Relaxed structures: Fm-3m Ag(111) on Pna21 MgSiN2(100)

14 cells of Ag(111) on 3 of MgSiN2(100), with [1-21] along [001]; the film is strained by −0.5% and −4.3% in the plane and +2.1% along its normal. The learned potential PET-MAD placed the film on the substrate, for up to three pairs of terminations. DFT then relaxed up to 6 Å on each side of the interface, with the rest of the substrate held and the rest of the film rigid, and the same atoms of each slab alone.

The interface (Ag70Mg42N84Si42), relaxed in r2SCAN+rVV10:
238
Lattice="4.9739 0 0 0 19.3358 0 0 0 43.2" pbc="T T F"
N 0.395 5.487 7.284
Mg 2.405 5.611 7.331
N 0.395 11.932 7.284
Mg 2.405 12.056 7.331
N 0.395 18.377 7.284
Mg 2.405 18.501 7.331
N 0.695 2.598 7.632
N 0.695 9.043 7.632
N 0.695 15.488 7.632
Si 2.312 2.469 7.846
Si 2.312 8.914 7.846
Si 2.312 15.359 7.846
N 3.196 3.856 8.075
Si 4.957 4.114 8.137
N 3.196 10.301 8.075
Si 4.957 10.56 8.137
N 3.196 16.746 8.075
Si 4.957 17.005 8.137
Mg 4.969 0.757 8.183
Mg 4.969 7.202 8.183
Mg 4.969 13.647 8.183
N 2.885 0.972 8.382
N 2.885 7.418 8.382
N 2.885 13.863 8.382
N 0.364 4.202 9.905
N 0.364 10.648 9.905
N 0.364 17.093 9.905
Si 2.409 0.785 10.111
Mg 2.485 4.057 10.081
Si 2.409 7.231 10.111
Mg 2.485 10.502 10.081
Si 2.409 13.676 10.111
Mg 2.485 16.948 10.081
N 0.696 0.611 10.197
N 0.696 7.056 10.197
N 0.696 13.501 10.197
N 3.193 5.838 10.726
N 3.193 12.283 10.726
N 3.193 18.729 10.726
Si 4.924 5.625 10.82
Si 4.924 12.07 10.82
Si 4.924 18.516 10.82
Mg 4.971 2.423 10.884
Mg 4.971 8.868 10.884
Mg 4.971 15.313 10.884
N 2.866 2.216 11.016
N 2.866 8.662 11.016
N 2.866 15.107 11.016
N 0.383 5.444 12.512
N 0.383 11.889 12.512
N 0.383 18.334 12.512
Mg 2.485 5.653 12.643
Mg 2.485 12.099 12.643
Mg 2.485 18.544 12.643
Si 2.422 2.414 12.715
Si 2.422 8.859 12.715
Si 2.422 15.305 12.715
N 0.694 2.606 12.828
N 0.694 9.052 12.828
N 0.694 15.497 12.828
N 3.18 3.839 13.342
N 3.18 10.284 13.342
N 3.18 16.73 13.342
Mg 4.971 0.792 13.526
Si 4.909 4.031 13.454
Mg 4.971 7.237 13.526
Si 4.909 10.476 13.454
Mg 4.971 13.682 13.526
Si 4.909 16.922 13.454
N 2.87 1.001 13.658
N 2.87 7.447 13.658
N 2.87 13.892 13.658
N 0.383 4.224 15.142
N 0.383 10.669 15.142
N 0.383 17.114 15.142
Si 2.422 0.809 15.345
Mg 2.485 4.014 15.274
Si 2.422 7.254 15.345
Mg 2.485 10.46 15.274
Si 2.422 13.699 15.345
Mg 2.485 16.905 15.274
N 0.694 0.616 15.458
N 0.694 7.061 15.458
N 0.694 13.507 15.458
N 3.18 5.829 15.972
N 3.18 12.274 15.972
N 3.18 18.72 15.972
Si 4.909 5.637 16.085
Si 4.909 12.082 16.085
Si 4.909 18.527 16.085
Mg 4.971 2.431 16.156
Mg 4.971 8.876 16.156
Mg 4.971 15.321 16.156
N 2.87 2.221 16.288
N 2.87 8.667 16.288
N 2.87 15.112 16.288
N 0.383 5.444 17.773
N 0.383 11.889 17.773
N 0.383 18.334 17.773
Mg 2.485 5.653 17.904
Mg 2.485 12.099 17.904
Mg 2.485 18.544 17.904
Si 2.422 2.414 17.976
Si 2.422 8.859 17.976
Si 2.422 15.305 17.976
N 0.694 2.606 18.088
N 0.694 9.052 18.088
N 0.694 15.497 18.088
N 3.18 3.839 18.603
N 3.18 10.284 18.603
N 3.18 16.73 18.603
Si 4.909 4.031 18.715
Si 4.909 10.476 18.715
Si 4.909 16.922 18.715
Mg 4.971 0.792 18.787
Mg 4.971 7.237 18.787
Mg 4.971 13.682 18.787
N 2.87 1.001 18.919
N 2.87 7.447 18.919
N 2.87 13.892 18.919
N 0.388 4.226 20.4
N 0.385 10.671 20.399
N 0.384 17.12 20.401
Mg 2.486 4.024 20.534
Mg 2.486 10.468 20.539
Mg 2.486 16.912 20.543
Si 2.431 0.819 20.614
Si 2.434 7.262 20.612
Si 2.429 13.701 20.614
N 0.699 0.625 20.725
N 0.702 7.065 20.72
N 0.697 13.507 20.716
N 3.191 5.832 21.23
N 3.184 12.275 21.248
N 3.186 18.727 21.238
Si 4.913 5.642 21.324
Si 4.909 12.084 21.328
Si 4.909 18.535 21.331
Mg 0.002 2.435 21.412
Mg 0.003 8.876 21.408
Mg 4.969 15.317 21.393
N 2.868 2.247 21.537
N 2.872 8.685 21.535
N 2.869 15.121 21.542
N 0.428 5.436 23.012
N 0.416 11.882 23.014
N 0.415 18.33 23.021
Mg 2.501 5.637 23.197
Mg 2.496 12.083 23.231
Mg 2.491 18.54 23.21
Si 2.473 2.386 23.266
Si 2.473 8.816 23.263
Si 2.457 15.265 23.268
N 0.72 15.485 23.334
N 0.736 2.61 23.37
N 0.737 9.041 23.357
N 3.228 3.843 23.834
N 3.212 16.731 23.825
Si 4.918 4.034 23.901
N 3.229 10.264 23.852
Si 4.923 10.463 23.9
Si 4.902 16.903 23.874
Mg 0.001 0.79 24.019
Mg 0.011 7.222 24.006
Mg 4.965 13.671 24.014
N 2.924 0.964 24.095
N 2.93 7.387 24.08
N 2.907 13.858 24.149
Ag 3.175 4.127 26.236
Ag 3.208 1.31 26.305
Ag 0.705 2.75 26.346
Ag 0.666 5.485 26.305
Ag 3.159 6.957 26.273
Ag 3.226 9.73 26.26
Ag 0.74 11.073 26.294
Ag 3.298 12.474 26.326
Ag 3.308 15.155 26.266
Ag 0.79 16.585 26.308
Ag 3.307 17.888 26.281
Ag 0.736 8.313 26.481
Ag 0.79 19.284 26.509
Ag 0.857 13.815 26.564
Ag 4.858 1.39 28.734
Ag 2.378 2.759 28.689
Ag 4.837 4.139 28.736
Ag 2.369 5.522 28.668
Ag 4.844 6.89 28.724
Ag 2.395 8.294 28.743
Ag 2.376 11.05 28.683
Ag 2.392 16.56 28.682
Ag 4.848 9.674 28.759
Ag 4.875 12.413 28.781
Ag 2.433 13.81 28.806
Ag 4.875 15.207 28.754
Ag 4.868 17.942 28.792
Ag 2.417 19.322 28.769
Ag 1.512 1.378 31.138
Ag 3.999 2.759 31.138
Ag 1.512 4.14 31.138
Ag 3.999 5.521 31.138
Ag 1.512 6.902 31.138
Ag 3.999 8.283 31.138
Ag 1.512 9.665 31.138
Ag 3.999 11.046 31.138
Ag 1.512 12.427 31.138
Ag 3.999 13.808 31.138
Ag 1.512 15.189 31.138
Ag 3.999 16.57 31.138
Ag 1.512 17.951 31.138
Ag 3.999 19.332 31.138
Ag 3.135 1.375 33.528
Ag 0.648 2.756 33.528
Ag 3.135 4.137 33.528
Ag 0.648 5.518 33.528
Ag 3.135 6.899 33.528
Ag 0.648 8.281 33.528
Ag 3.135 9.662 33.528
Ag 0.648 11.043 33.528
Ag 3.135 12.424 33.528
Ag 0.648 13.805 33.528
Ag 3.135 15.186 33.528
Ag 0.648 16.567 33.528
Ag 3.135 17.948 33.528
Ag 0.648 19.33 33.528
Ag 4.763 1.375 35.949
Ag 2.276 2.756 35.949
Ag 4.763 4.137 35.949
Ag 2.276 5.519 35.949
Ag 4.763 6.9 35.949
Ag 2.276 8.281 35.949
Ag 4.763 9.662 35.949
Ag 2.276 11.043 35.949
Ag 4.763 12.424 35.949
Ag 2.276 13.805 35.949
Ag 4.763 15.186 35.949
Ag 2.276 16.568 35.949
Ag 4.763 17.949 35.949
Ag 2.276 19.33 35.949

The strained slab of Fm-3m Ag(111) alone (Ag70), relaxed in r2SCAN+rVV10:
70
Lattice="4.9739 0 0 0 19.3358 0 0 0 23.04" pbc="T T F"
Ag 0.773 0.003 6.743
Ag 3.26 1.384 6.743
Ag 0.773 2.765 6.742
Ag 3.26 4.146 6.743
Ag 0.773 5.527 6.743
Ag 3.26 6.908 6.742
Ag 0.773 8.289 6.742
Ag 3.261 9.67 6.742
Ag 0.773 11.051 6.743
Ag 3.26 12.433 6.743
Ag 0.773 13.814 6.743
Ag 3.26 15.195 6.743
Ag 0.773 16.576 6.743
Ag 3.26 17.957 6.743
Ag 2.397 0 9.137
Ag 4.883 1.381 9.136
Ag 2.396 2.763 9.136
Ag 4.883 4.144 9.136
Ag 2.397 5.525 9.136
Ag 4.884 6.906 9.136
Ag 2.396 8.287 9.136
Ag 4.883 9.668 9.136
Ag 2.396 11.049 9.136
Ag 4.883 12.43 9.136
Ag 2.397 13.811 9.136
Ag 4.883 15.192 9.136
Ag 2.396 16.574 9.136
Ag 4.883 17.955 9.136
Ag 4.011 0.001 11.52
Ag 1.524 1.382 11.52
Ag 4.011 2.763 11.52
Ag 1.524 4.144 11.52
Ag 4.011 5.526 11.52
Ag 1.524 6.907 11.52
Ag 4.011 8.288 11.52
Ag 1.524 9.669 11.52
Ag 4.011 11.05 11.52
Ag 1.524 12.431 11.52
Ag 4.011 13.812 11.52
Ag 1.524 15.194 11.52
Ag 4.011 16.575 11.52
Ag 1.524 17.956 11.52
Ag 0.661 -0.002 13.911
Ag 3.148 1.379 13.911
Ag 0.661 2.76 13.911
Ag 3.148 4.142 13.911
Ag 0.661 5.523 13.911
Ag 3.148 6.904 13.911
Ag 0.661 8.285 13.911
Ag 3.148 9.666 13.911
Ag 0.661 11.047 13.911
Ag 3.148 12.428 13.911
Ag 0.661 13.809 13.911
Ag 3.148 15.191 13.911
Ag 0.661 16.572 13.911
Ag 3.148 17.953 13.911
Ag 2.288 -0.002 16.331
Ag 4.775 1.379 16.331
Ag 2.288 2.761 16.331
Ag 4.775 4.142 16.331
Ag 2.288 5.523 16.331
Ag 4.775 6.904 16.331
Ag 2.288 8.285 16.331
Ag 4.775 9.666 16.331
Ag 2.288 11.047 16.331
Ag 4.775 12.429 16.331
Ag 2.288 13.81 16.331
Ag 4.775 15.191 16.331
Ag 2.288 16.572 16.331
Ag 4.775 17.953 16.331
